Relaxed structures from a DFT study of Re on Cu's site at the coherent twin boundary on (111) in Cu (Fm-3m)

They can include metastable forms and reference structures, such as a clean host or a free molecule. Learned potentials proposed many of the starting structures, and made any amorphous part.

A guest at one site (Cu191Re), relaxed in r2SCAN:
192
Lattice="7.5852 -4.3793 0 0 8.7586 0 0 0 33.0426" pbc="T T T"
Cu 5.057 -2.92 2.065
Cu 1.278 -0.738 2.086
Cu 3.801 -0.735 2.067
Cu 6.321 -0.72 2.067
Cu 0 1.476 2.086
Cu 2.528 1.459 2.065
Cu 5.049 1.455 2.067
Cu 3.784 3.645 2.067
Cu 6.307 3.641 2.086
Cu 1.264 3.659 2.067
Cu 0 5.84 2.065
Cu 2.537 5.834 2.067
Cu 6.321 -3.65 4.14
Cu 2.537 -1.465 4.14
Cu 5.061 -1.461 4.131
Cu 1.264 0.73 4.14
Cu 3.789 0.727 4.131
Cu 6.32 0.734 4.131
Cu 0 2.929 4.14
Cu 2.524 2.918 4.131
Cu 5.048 2.915 4.14
Cu 1.265 5.113 4.131
Cu 3.796 5.107 4.131
Cu 0 7.299 4.14
Cu 3.797 -2.192 6.201
Cu 6.321 -2.189 6.195
Cu 0 0 6.203
Cu 2.529 -0.001 6.195
Cu 5.057 0 6.194
Cu 1.264 2.19 6.195
Cu 3.789 2.187 6.201
Cu 6.32 2.19 6.195
Cu 0 4.384 6.201
Cu 2.528 4.379 6.194
Cu 5.056 4.379 6.195
Cu 1.265 6.569 6.195
Cu 5.059 -2.921 8.265
Cu 1.265 -0.73 8.264
Cu 3.792 -0.729 8.263
Cu 6.321 -0.731 8.263
Cu 0 1.461 8.264
Cu 2.526 1.459 8.265
Cu 5.058 1.46 8.263
Cu 1.264 3.648 8.263
Cu 6.32 3.649 8.264
Cu 3.793 3.65 8.263
Cu 0 5.842 8.265
Cu 2.527 5.839 8.263
Cu 3.792 -2.19 10.329
Cu 6.322 -2.19 10.333
Cu 0 0 10.328
Cu 2.528 -0.001 10.333
Cu 5.057 0 10.328
Cu 1.263 2.189 10.333
Cu 3.793 2.19 10.329
Cu 6.321 2.191 10.333
Cu 0 4.379 10.329
Cu 2.528 4.379 10.328
Cu 5.058 4.378 10.333
Cu 1.265 6.57 10.333
Cu 6.322 -3.65 12.391
Cu 2.529 -1.46 12.394
Cu 5.057 -1.459 12.391
Cu 1.263 0.729 12.391
Cu 3.793 0.729 12.391
Cu 6.32 0.73 12.391
Cu 0 2.92 12.394
Cu 2.528 2.92 12.391
Cu 5.056 2.919 12.394
Cu 1.265 5.109 12.391
Cu 3.792 5.108 12.391
Cu 0 7.3 12.391
Cu 5.058 -2.92 14.453
Cu 1.265 -0.73 14.454
Cu 3.793 -0.729 14.454
Cu 6.32 -0.729 14.454
Cu 0 1.46 14.454
Cu 2.527 1.459 14.453
Cu 5.057 1.459 14.454
Cu 1.265 3.65 14.454
Cu 3.792 3.65 14.454
Cu 6.321 3.649 14.454
Cu 0 5.84 14.453
Cu 2.528 5.838 14.454
Cu 3.793 -2.19 16.516
Cu 6.321 -2.189 16.516
Cu 0 0 16.516
Cu 2.529 0 16.516
Cu 5.057 0 16.516
Cu 1.264 2.19 16.516
Cu 3.793 2.19 16.516
Cu 6.321 2.189 16.516
Cu 0 4.379 16.516
Cu 2.528 4.379 16.516
Cu 5.056 4.379 16.516
Cu 1.264 6.568 16.516
Cu 6.321 -3.649 18.577
Cu 2.527 -1.459 18.579
Cu 5.057 -1.459 18.577
Cu 1.265 0.73 18.577
Cu 3.793 0.729 18.577
Cu 6.32 0.729 18.577
Cu 0 2.918 18.579
Cu 2.528 2.921 18.577
Cu 5.058 2.92 18.579
Cu 1.265 5.109 18.577
Cu 3.792 5.109 18.577
Cu 0 7.298 18.577
Cu 5.056 -2.919 20.637
Cu 1.263 -0.729 20.64
Cu 3.793 -0.729 20.64
Cu 6.32 -0.73 20.64
Cu 0 1.459 20.64
Cu 2.529 1.46 20.637
Cu 5.057 1.459 20.64
Cu 1.265 3.649 20.64
Cu 6.322 3.65 20.64
Cu 3.792 3.65 20.64
Cu 0 5.838 20.637
Cu 2.528 5.838 20.64
Cu 3.793 -2.19 22.702
Cu 6.321 -2.191 22.699
Cu 0 0 22.704
Cu 2.528 0.001 22.699
Cu 5.057 0 22.703
Cu 1.265 2.188 22.699
Cu 3.792 2.19 22.702
Cu 6.322 2.19 22.699
Cu 0 4.379 22.702
Cu 2.528 4.379 22.703
Cu 5.058 4.38 22.699
Cu 1.263 6.569 22.699
Cu 6.32 -3.649 24.767
Cu 2.526 -1.459 24.766
Cu 5.058 -1.46 24.769
Cu 1.265 0.73 24.767
Cu 3.792 0.729 24.769
Cu 6.321 0.731 24.769
Cu 0 2.917 24.766
Cu 2.527 2.919 24.769
Cu 5.059 2.921 24.766
Cu 1.264 5.11 24.769
Cu 3.793 5.108 24.769
Cu 0 7.298 24.767
Cu 3.789 -2.187 26.83
Cu 6.32 -2.19 26.837
Cu 0 0 26.829
Cu 2.529 0.001 26.837
Cu 5.057 0 26.838
Cu 1.265 2.19 26.837
Cu 3.797 2.192 26.83
Cu 6.321 2.189 26.837
Cu 0 4.375 26.83
Cu 2.528 4.379 26.838
Cu 5.056 4.38 26.837
Cu 1.264 6.568 26.837
Cu 5.048 -2.915 28.892
Cu 1.264 -0.73 28.892
Cu 3.789 -0.727 28.9
Cu 6.32 -0.734 28.9
Cu 0 1.46 28.892
Cu 2.537 1.465 28.892
Cu 5.061 1.461 28.9
Cu 1.265 3.645 28.9
Cu 6.321 3.65 28.892
Cu 3.796 3.652 28.9
Cu 0 5.829 28.892
Cu 2.524 5.841 28.9
Cu 6.307 -3.641 30.945
Cu 1.278 0.738 30.945
Cu 0 7.283 30.945
Cu 2.528 -1.459 30.966
Cu 5.049 -1.455 30.965
Cu 3.801 0.735 30.965
Cu 6.321 0.72 30.965
Cu 0 2.919 30.966
Cu 2.537 2.924 30.965
Cu 5.057 2.92 30.966
Cu 1.264 5.1 30.965
Cu 3.784 5.114 30.965
Cu 3.793 -2.19 33.037
Cu 6.307 -2.166 33.037
Re 0 0 33.037
Cu 2.556 0 33.037
Cu 5.057 0 33.037
Cu 1.278 2.213 33.037
Cu 3.793 2.19 33.037
Cu 6.307 2.166 33.037
Cu 0 4.379 33.037
Cu 2.528 4.379 33.037
Cu 5.029 4.379 33.037
Cu 1.278 6.545 33.037
